Relaxed crystal structures

La2Cu2Se3S (P21), relaxed in r2SCAN:
{"group": "P2_1", "cell": {"a": 6.706, "b": 7.546, "c": 7.198, "beta": 96.94}, "sites": [["La", "2a", 0.3171, 0.0503, 0.9549], ["La", "2a", 0.6825, 0.9546, 0.5458], ["Cu", "2a", 0.0583, 0.6599, 0.7966], ["Cu", "2a", 0.9174, 0.3402, 0.704], ["Se", "2a", 0.0969, 0.3908, 0.0248], ["Se", "2a", 0.9044, 0.6161, 0.4707], ["S", "2a", 0.589, 0.2755, 0.7479], ["Se", "2a", 0.4055, 0.7274, 0.7501]]}

Cu2ThSe3 (Cmcm), relaxed in r2SCAN:
{"group": "Cmcm", "cell": {"a": 4.063, "b": 13.247, "c": 9.701}, "sites": [["Th", "4c", 0, 0.7541, 0.25], ["Cu", "8f", 0, 0.5263, 0.1225], ["Se", "4c", 0, 0.0861, 0.25], ["Se", "8f", 0, 0.3494, 0.0665]]}
